Relaxed structures: Pm-3m KHgF3(110) on F-43m InAs(110)

3 cells of KHgF3(110) on 3 of InAs(110), with [1-11] along [1-1-2]; the film is strained by −4.6% and −4.6% in the plane and +6.0% along its normal. The learned potential PET-MAD placed the film on the substrate, for up to three pairs of terminations. DFT then relaxed up to 6 Å on each side of the interface, with the rest of the substrate held and the rest of the film rigid, and the same atoms of each slab alone.

The interface (33 As, 63 F, 21 Hg, 33 In and 21 K atoms), relaxed in r2SCAN+rVV10:
171
Lattice="4.3047 6.0877 0 -8.6093 6.0877 0 0 0 60.48" pbc="T T F"
As -2.147 1.722 7.612
As -6.452 7.81 7.612
As -2.147 7.81 7.612
In 0.003 0.433 8.345
In -4.302 6.521 8.345
In 0.003 6.521 8.345
In -2.143 3.034 9.924
In -6.447 9.122 9.924
In -2.143 9.122 9.924
As -4.296 4.554 10.046
As 0.009 4.554 10.046
As -4.296 10.642 10.046
As -2.148 1.553 12.139
As -6.453 7.641 12.139
As -2.148 7.641 12.139
In 0.003 0.021 12.198
In -4.301 6.109 12.198
In 0.003 6.109 12.198
In -2.152 3.044 14.316
In 2.152 3.044 14.316
As -4.305 4.566 14.316
As 0 4.566 14.316
In -2.152 9.132 14.316
As -4.305 10.653 14.316
In 0 0 16.468
As -2.152 1.522 16.468
In -4.305 6.088 16.468
In 0 6.088 16.468
As -6.457 7.61 16.468
As -2.152 7.61 16.468
In -2.152 3.044 18.62
In 2.152 3.044 18.62
As -4.305 4.566 18.62
As 0 4.566 18.62
In -2.152 9.132 18.62
As -4.305 10.653 18.62
In 0 0 20.773
As -2.152 1.522 20.773
In -4.305 6.088 20.773
In 0 6.088 20.773
As -6.457 7.61 20.773
As -2.152 7.61 20.773
In -2.152 3.044 22.925
In 2.152 3.044 22.925
As -4.305 4.566 22.925
As 0 4.566 22.925
In -2.152 9.132 22.925
As -4.305 10.653 22.925
As -2.154 7.564 25.034
In -0.005 0.01 25.066
As -2.141 1.568 25.134
In -4.32 6.059 25.084
In 0.026 6.105 25.056
As -6.457 7.606 25.064
In -2.126 9.135 27.126
As -4.306 10.568 27.136
As 0.026 4.578 27.203
In -2.162 3.111 27.318
As -4.327 4.583 27.252
In -6.475 9.05 27.264
In -8.208 6.005 29.199
As -2.308 7.408 29.167
In 0.013 6.196 29.262
As 2.346 7.414 29.305
In -4.662 6.05 29.463
As -6.521 7.961 29.58
F -6.361 4.828 30.052
F -3.658 4.358 30.555
F -0.268 5.061 31.016
F -4.461 11.234 31.036
Hg -2.648 8.783 31.173
Hg -1.084 2.288 31.415
F -4.375 6.729 31.568
Hg -2.484 5.514 32.067
K 2.018 4.356 32.191
K -6.692 6.142 32.429
K 0.184 8.719 32.752
F 0.557 2.222 32.901
F -2.431 9.687 33.102
F -1.781 3.646 33.174
F -1.545 6.906 33.477
F 1.672 6.593 33.634
F -4.138 5.181 33.883
F -5.404 9.046 34.041
F -7.27 6.063 34.943
Hg 1.413 2.247 35.103
Hg 0.001 6.286 35.092
Hg -5.765 4.405 35.179
K -3.511 7.564 35.218
F -0.397 8.517 35.417
K 3.3 5.213 35.627
K -2.128 3.32 35.733
F 0.616 4.263 35.743
F 0.027 1.778 36.838
F -4.278 4.822 36.838
F -1.408 5.836 36.838
F 1.462 6.851 36.838
F -5.713 8.88 36.838
F -2.843 9.895 36.838
Hg -1.408 1.271 38.528
F -2.126 3.3 38.528
K 0.744 4.314 38.528
Hg -2.843 5.329 38.528
F 3.614 5.329 38.528
K -6.43 6.344 38.528
F -3.561 7.358 38.528
K -0.691 8.373 38.528
Hg -4.278 9.388 38.528
F 0.027 1.778 40.218
F -4.278 4.822 40.218
F -1.408 5.836 40.218
F 1.462 6.851 40.218
F -5.713 8.88 40.218
F -2.843 9.895 40.218
Hg 1.462 2.285 41.908
K -2.126 3.3 41.908
Hg -5.713 4.314 41.908
F 0.744 4.314 41.908
K 3.614 5.329 41.908
F -6.43 6.344 41.908
Hg 0.027 6.344 41.908
K -3.561 7.358 41.908
F -0.691 8.373 41.908
F 0.027 1.778 43.598
F -4.278 4.822 43.598
F -1.408 5.836 43.598
F 1.462 6.851 43.598
F -5.713 8.88 43.598
F -2.843 9.895 43.598
Hg -1.408 1.271 45.287
F -2.126 3.3 45.287
K 0.744 4.314 45.287
Hg -2.843 5.329 45.287
F 3.614 5.329 45.287
K -6.43 6.344 45.287
F -3.561 7.358 45.287
K -0.691 8.373 45.287
Hg -4.278 9.388 45.287
F 0.027 1.778 46.977
F -4.278 4.822 46.977
F -1.408 5.836 46.977
F 1.462 6.851 46.977
F -5.713 8.88 46.977
F -2.843 9.895 46.977
K -2.095 3.303 48.201
K 3.645 5.332 48.201
K -3.53 7.361 48.201
F 0.46 4.208 48.47
F -6.715 6.238 48.47
F -0.975 8.267 48.47
Hg 1.54 2.308 48.755
Hg -5.634 4.337 48.755
Hg 0.105 6.366 48.755
F -3.64 5.042 49.711
F 2.099 7.071 49.711
F -5.075 9.1 49.711
F 0.588 1.981 50.798
F -0.847 6.039 50.798
F -2.282 10.098 50.798
Hg -1.247 1.329 51.856
Hg -2.682 5.387 51.856
Hg -4.117 9.446 51.856
K 0.978 4.397 51.973
K -6.197 6.426 51.973
K -0.457 8.455 51.973
F -1.438 3.543 52.291
F -2.873 7.602 52.291
F -4.308 11.66 52.291
F -4.457 4.761 52.82
F 1.283 6.79 52.82
F -5.891 8.819 52.82

The strained slab of Pm-3m KHgF3(110) alone (63 F, 21 Hg and 21 K atoms), relaxed in r2SCAN+rVV10:
105
Lattice="4.3047 6.0877 0 -8.6093 6.0877 0 0 0 35.84" pbc="T T F"
F -5.934 8.639 7
F -1.511 3.44 7.308
F -4.756 4.455 7.328
F 0.948 6.807 7.376
F -4.479 11.666 7.488
K 0.856 4.279 7.794
Hg -1.425 1.276 8.06
Hg -2.873 5.021 8.127
K -6.35 6.32 8.091
Hg -4.427 9.432 8.156
K -0.995 8.193 8.26
F -3.532 7.213 8.591
F 0.406 1.923 9.171
F -1.05 5.534 9.308
F -2.811 10.087 9.358
F 2.613 3.962 9.833
F -3.725 4.46 10.214
F 2.006 7.26 10.232
F -1.217 8.075 10.902
F -6.256 6.428 10.975
Hg 1.516 2.415 11.118
Hg 0.161 6.302 11.114
Hg -5.691 4.215 11.205
K -3.536 7.02 11.408
K 3.641 5.51 11.619
K -1.948 3.33 11.726
F 0.558 4.263 11.896
F 0.059 1.783 12.886
F -4.246 4.827 12.886
F -1.376 5.842 12.886
F 1.494 6.857 12.886
F -5.681 8.886 12.886
F -2.811 9.9 12.886
Hg -1.376 1.276 14.576
F -2.094 3.305 14.576
K 0.776 4.32 14.576
Hg -2.811 5.335 14.576
F 3.646 5.335 14.576
K -6.398 6.349 14.576
F -3.528 7.364 14.576
K -0.659 8.378 14.576
Hg -4.246 9.393 14.576
F 0.059 1.783 16.266
F -4.246 4.827 16.266
F -1.376 5.842 16.266
F 1.494 6.857 16.266
F -5.681 8.886 16.266
F -2.811 9.9 16.266
Hg 1.494 2.291 17.956
K -2.094 3.305 17.956
Hg -5.681 4.32 17.956
F 0.776 4.32 17.956
K 3.646 5.335 17.956
F -6.398 6.349 17.956
Hg 0.059 6.349 17.956
K -3.528 7.364 17.956
F -0.659 8.378 17.956
F 0.059 1.783 19.645
F -4.246 4.827 19.645
F -1.376 5.842 19.645
F 1.494 6.857 19.645
F -5.681 8.886 19.645
F -2.811 9.9 19.645
Hg -1.376 1.276 21.335
F -2.094 3.305 21.335
K 0.776 4.32 21.335
Hg -2.811 5.335 21.335
F 3.646 5.335 21.335
K -6.398 6.349 21.335
F -3.528 7.364 21.335
K -0.659 8.378 21.335
Hg -4.246 9.393 21.335
F 0.059 1.783 23.025
F -4.246 4.827 23.025
F -1.376 5.842 23.025
F 1.494 6.857 23.025
F -5.681 8.886 23.025
F -2.811 9.9 23.025
K -2.063 3.308 24.249
K 3.677 5.338 24.249
K -3.498 7.367 24.249
F 0.492 4.214 24.518
F -6.683 6.243 24.518
F -0.943 8.272 24.518
Hg 1.572 2.313 24.802
Hg -5.602 4.342 24.802
Hg 0.137 6.372 24.802
F -3.608 5.047 25.759
F 2.131 7.077 25.759
F -5.043 9.106 25.759
F 0.62 1.986 26.846
F -0.815 6.045 26.846
F -2.25 10.103 26.846
Hg -1.215 1.335 27.903
Hg -2.65 5.393 27.903
Hg -4.085 9.451 27.903
K 1.01 4.402 28.021
K -6.164 6.431 28.021
K -0.425 8.46 28.021
F -1.406 3.549 28.339
F -2.841 7.607 28.339
F -4.276 11.666 28.339
F -4.425 4.766 28.868
F 1.315 6.796 28.868
F -5.859 8.825 28.868
